Relaxed structures: CdBr2 on CdI2

In the stack, the two sheets are strained by up to about 3% to share a cell.

The stack (Br26Cd25I24), relaxed in r2SCAN+rVV10:
75
Lattice="14.5485 0 0 -7.2742 12.5993 0 0 0 24.2731" pbc="T T F"
I 2.425 0.001 6.977
I 9.698 0.001 6.978
I 6.063 2.101 6.978
I 13.335 2.1 6.977
I 2.425 4.2 6.979
I 9.698 4.199 6.978
I -1.213 6.299 6.979
I 6.063 6.299 6.978
I -4.849 8.398 6.977
I 2.425 8.399 6.98
I -1.212 10.5 6.979
I 6.062 10.499 6.977
Cd 0 0.001 8.722
Cd 7.275 0.001 8.726
Cd 3.638 2.099 8.727
Cd 10.911 2.101 8.728
Cd 0 4.2 8.728
Cd 7.274 4.199 8.728
Cd 3.637 6.299 8.727
Cd 10.91 6.299 8.726
Cd 0 8.4 8.73
Cd 7.273 8.399 8.726
Cd -3.637 10.499 8.726
Cd 3.637 10.5 8.728
I -6.055 10.5 10.449
I 4.849 0.012 10.468
I 1.201 2.104 10.46
I 8.484 2.099 10.485
I 4.847 4.204 10.482
I 12.119 4.197 10.48
I 1.21 6.3 10.485
I 8.496 6.298 10.478
I -2.417 8.405 10.476
I 4.855 8.39 10.473
I 1.212 10.498 10.483
I 4.843 12.588 10.464
Br 5.909 2.75 14.138
Br 9.823 3.726 14.135
Br -0.802 4.694 14.14
Br 3.111 5.662 14.137
Br 7.016 6.632 14.143
Br -3.615 7.595 14.146
Br 0.309 8.568 14.135
Br 4.221 9.549 14.148
Br 1.43 12.449 14.138
Br 12.626 0.828 14.158
Br 2 1.781 14.161
Br 8.137 10.507 14.172
Br -2.49 11.465 14.153
Cd 0.311 0.172 15.7
Cd 4.227 1.141 15.697
Cd 8.145 2.11 15.694
Cd 12.061 3.079 15.696
Cd 1.428 4.046 15.696
Cd 5.348 5.016 15.695
Cd 9.264 5.985 15.695
Cd -1.367 6.954 15.695
Cd 2.548 7.925 15.696
Cd 6.465 8.89 15.699
Cd -4.165 9.861 15.699
Cd -0.248 10.829 15.695
Cd 3.665 11.799 15.697
Br 6.465 0.493 17.246
Br 10.382 1.462 17.247
Br -0.248 2.433 17.248
Br 3.668 3.402 17.247
Br 7.584 4.37 17.246
Br -3.046 5.338 17.246
Br 0.869 6.309 17.246
Br 4.785 7.278 17.247
Br 8.703 8.245 17.248
Br -1.928 9.214 17.247
Br 1.987 10.185 17.247
Br 5.904 11.153 17.249
Br -4.725 12.123 17.249
